Relaxed structures: P4/nmm TaMoN(001) on P-6m2 TaN(10-10)

8 cells of TaMoN(001) on 9 of TaN(10-10), with [1-10] along [0001]; the film is strained by +1.2% and −0.5% in the plane and +0.0% along its normal. The learned potential PET-MAD placed the film on the substrate, for up to three pairs of terminations. DFT then relaxed up to 6 Å on each side of the interface, with the rest of the substrate held and the rest of the film rigid, and the same atoms of each slab alone.

The interface (32 Mo, 77 N and 77 Ta atoms), relaxed in r2SCAN+rVV10:
186
Lattice="8.6423 0 0 0 8.7915 0 0 0 40.32" pbc="T T F"
Ta 0.001 0.002 6.815
Ta 2.881 0.002 6.815
Ta 5.762 0.002 6.815
Ta 0.001 2.932 6.815
Ta 2.881 2.932 6.815
Ta 5.762 2.932 6.815
Ta 0.001 5.863 6.815
Ta 2.881 5.863 6.815
Ta 5.762 5.863 6.815
N 1.439 1.467 7.65
N 4.32 1.467 7.65
N 7.2 1.467 7.65
N 1.439 4.397 7.65
N 4.32 4.397 7.65
N 7.2 4.397 7.65
N 1.439 7.328 7.65
N 4.32 7.328 7.65
N 7.2 7.328 7.65
Ta 0.002 1.466 9.333
Ta 2.883 1.466 9.333
Ta 5.763 1.466 9.333
Ta 0.002 4.396 9.333
Ta 2.883 4.396 9.333
Ta 5.763 4.396 9.333
Ta 0.002 7.326 9.333
Ta 2.883 7.326 9.333
Ta 5.763 7.326 9.333
N 1.438 2.929 10.184
N 4.319 2.929 10.184
N 7.199 2.929 10.184
N 1.438 5.86 10.184
N 4.319 5.86 10.184
N 7.199 5.86 10.184
N 1.438 8.79 10.184
N 4.319 8.79 10.184
N 7.199 8.79 10.184
Ta 0 0 11.867
Ta 2.881 0 11.867
Ta 5.761 0 11.867
Ta 0 2.93 11.867
Ta 2.881 2.93 11.867
Ta 5.761 2.93 11.867
Ta 0 5.861 11.867
Ta 2.881 5.861 11.867
Ta 5.761 5.861 11.867
N 1.44 1.465 12.713
N 4.321 1.465 12.713
N 7.202 1.465 12.713
N 1.44 4.396 12.713
N 4.321 4.396 12.713
N 7.202 4.396 12.713
N 1.44 7.326 12.713
N 4.321 7.326 12.713
N 7.202 7.326 12.713
Ta 0 1.465 14.427
Ta 2.882 1.465 14.401
Ta 5.76 1.465 14.401
Ta 0 4.391 14.407
Ta 2.881 4.399 14.415
Ta 5.762 4.399 14.415
Ta 0 7.331 14.407
Ta 2.88 7.323 14.415
Ta 5.762 7.323 14.415
N 4.321 2.943 15.232
N 1.437 5.861 15.239
N 7.205 5.861 15.24
N 4.321 8.779 15.232
N 1.442 0.007 15.261
N 7.201 0.006 15.262
N 1.442 2.924 15.262
N 7.201 2.924 15.262
N 4.321 5.861 15.285
Ta 0 5.861 16.945
Ta 2.891 0.009 16.955
Ta 5.751 0.009 16.955
Ta 0 2.948 16.983
Ta 2.891 2.921 16.955
Ta 5.751 2.921 16.955
Ta 2.862 5.861 16.983
Ta 5.78 5.861 16.984
Ta 0 8.775 16.982
N 4.322 1.466 17.457
N 1.42 4.419 17.589
N 7.223 4.417 17.591
N 1.419 7.304 17.587
N 7.224 7.306 17.59
N 1.528 1.465 17.748
N 7.112 1.465 17.745
N 4.32 4.309 17.745
N 4.32 7.413 17.747
N 8.632 5.856 19.932
N 4.31 1.46 20.013
N 8.632 1.46 20.013
N 2.15 3.657 19.997
N 6.471 3.657 19.995
N 4.31 5.856 20.014
N 2.15 8.054 19.997
N 6.471 8.054 19.996
Ta 2.11 1.46 20.1
Ta 6.512 1.46 20.102
Ta 4.311 3.712 20.097
Ta 4.311 8 20.096
Ta 8.631 3.676 20.214
Ta 2.118 5.855 20.203
Ta 6.502 5.855 20.204
Ta 8.63 8.035 20.213
Mo 4.31 1.46 22.09
Mo 8.631 1.46 22.104
Mo 2.16 3.649 22.101
Mo 6.46 3.649 22.101
Mo 4.31 5.856 22.103
Mo 8.632 5.856 22.085
Mo 2.16 8.062 22.101
Mo 6.46 8.062 22.101
Mo 2.155 1.459 23.595
Mo 6.464 1.459 23.595
Mo 4.31 3.65 23.595
Mo 8.631 3.656 23.592
Mo 2.151 5.855 23.592
Mo 6.468 5.855 23.592
Mo 4.31 8.06 23.595
Mo 8.631 8.054 23.592
Ta 4.31 1.46 25.429
Ta 8.632 1.46 25.429
Ta 2.15 3.658 25.429
Ta 6.471 3.658 25.429
Ta 4.31 5.856 25.429
Ta 8.632 5.856 25.429
Ta 2.15 8.053 25.429
Ta 6.471 8.053 25.429
N 2.15 1.46 25.767
N 6.471 1.46 25.767
N 4.31 3.658 25.767
N 8.632 3.658 25.767
N 2.15 5.856 25.767
N 6.471 5.856 25.767
N 4.31 8.053 25.767
N 8.632 8.053 25.767
N 4.31 1.46 27.683
N 8.632 1.46 27.683
N 2.15 3.658 27.683
N 6.471 3.658 27.683
N 4.31 5.856 27.683
N 8.632 5.856 27.683
N 2.15 8.053 27.683
N 6.471 8.053 27.683
Ta 2.15 1.46 28.021
Ta 6.471 1.46 28.021
Ta 4.31 3.658 28.021
Ta 8.632 3.658 28.021
Ta 2.15 5.856 28.021
Ta 6.471 5.856 28.021
Ta 4.31 8.053 28.021
Ta 8.632 8.053 28.021
Mo 4.304 1.455 29.855
Mo 8.625 1.455 29.855
Mo 2.143 3.653 29.855
Mo 6.464 3.653 29.855
Mo 4.304 5.851 29.855
Mo 8.625 5.851 29.855
Mo 2.143 8.049 29.855
Mo 6.464 8.049 29.855
Mo 2.145 1.455 31.337
Mo 6.466 1.455 31.337
Mo 4.306 3.653 31.337
Mo 8.627 3.653 31.337
Mo 2.145 5.851 31.337
Mo 6.466 5.851 31.337
Mo 4.306 8.049 31.337
Mo 8.627 8.049 31.337
Ta 4.307 1.456 33.162
Ta 8.629 1.456 33.162
Ta 2.147 3.654 33.162
Ta 6.468 3.654 33.162
Ta 4.307 5.852 33.162
Ta 8.629 5.852 33.162
Ta 2.147 8.05 33.162
Ta 6.468 8.05 33.162
N 2.146 1.455 33.526
N 6.467 1.455 33.526
N 4.307 3.652 33.526
N 8.628 3.652 33.526
N 2.146 5.85 33.526
N 6.467 5.85 33.526
N 4.307 8.048 33.526
N 8.628 8.048 33.526

The strained slab of P4/nmm TaMoN(001) alone (32 Mo, 32 N and 32 Ta atoms), relaxed in r2SCAN+rVV10:
96
Lattice="8.6423 0 0 0 8.7915 0 0 0 26.88" pbc="T T F"
N 4.312 1.464 6.628
N 8.633 1.464 6.628
N 2.151 3.661 6.628
N 6.472 3.661 6.628
N 4.312 5.859 6.629
N 8.633 5.859 6.629
N 2.151 8.057 6.628
N 6.472 8.057 6.628
Ta 2.151 1.464 7.015
Ta 6.472 1.463 7.015
Ta 4.312 3.662 7.015
Ta 8.633 3.661 7.015
Ta 2.151 5.859 7.015
Ta 6.473 5.859 7.015
Ta 4.312 8.057 7.015
Ta 8.633 8.057 7.015
Mo 4.313 1.465 8.82
Mo 8.634 1.465 8.82
Mo 2.152 3.663 8.82
Mo 6.473 3.663 8.82
Mo 4.313 5.861 8.82
Mo 8.634 5.86 8.82
Mo 2.152 8.059 8.82
Mo 6.473 8.058 8.82
Mo 2.153 1.465 10.314
Mo 6.474 1.465 10.314
Mo 4.314 3.663 10.314
Mo 8.635 3.663 10.314
Mo 2.153 5.861 10.314
Mo 6.474 5.861 10.314
Mo 4.314 8.059 10.314
Mo 8.635 8.059 10.314
Ta 4.311 1.464 12.144
Ta 8.632 1.464 12.144
Ta 2.15 3.661 12.144
Ta 6.471 3.661 12.144
Ta 4.311 5.859 12.144
Ta 8.632 5.859 12.144
Ta 2.15 8.057 12.144
Ta 6.471 8.057 12.144
N 2.15 1.464 12.482
N 6.471 1.464 12.482
N 4.311 3.661 12.482
N 8.632 3.661 12.482
N 2.15 5.859 12.482
N 6.471 5.859 12.482
N 4.311 8.057 12.482
N 8.632 8.057 12.482
N 4.311 1.464 14.399
N 8.632 1.464 14.399
N 2.15 3.661 14.399
N 6.471 3.661 14.399
N 4.311 5.859 14.399
N 8.632 5.859 14.399
N 2.15 8.057 14.399
N 6.471 8.057 14.399
Ta 2.15 1.464 14.737
Ta 6.471 1.464 14.737
Ta 4.311 3.661 14.737
Ta 8.632 3.661 14.737
Ta 2.15 5.859 14.737
Ta 6.471 5.859 14.737
Ta 4.311 8.057 14.737
Ta 8.632 8.057 14.737
Mo 4.304 1.459 16.57
Mo 8.625 1.459 16.57
Mo 2.143 3.657 16.57
Mo 6.464 3.657 16.57
Mo 4.304 5.855 16.57
Mo 8.625 5.855 16.57
Mo 2.143 8.053 16.57
Mo 6.464 8.053 16.57
Mo 2.146 1.459 18.052
Mo 6.467 1.459 18.052
Mo 4.306 3.657 18.052
Mo 8.627 3.657 18.052
Mo 2.146 5.855 18.052
Mo 6.467 5.855 18.052
Mo 4.306 8.053 18.052
Mo 8.627 8.053 18.052
Ta 4.308 1.46 19.878
Ta 8.629 1.46 19.878
Ta 2.147 3.658 19.878
Ta 6.468 3.658 19.878
Ta 4.308 5.856 19.878
Ta 8.629 5.856 19.878
Ta 2.147 8.053 19.878
Ta 6.468 8.053 19.878
N 2.146 1.458 20.242
N 6.468 1.458 20.242
N 4.307 3.656 20.242
N 8.628 3.656 20.242
N 2.146 5.854 20.242
N 6.468 5.854 20.242
N 4.307 8.052 20.242
N 8.628 8.052 20.242
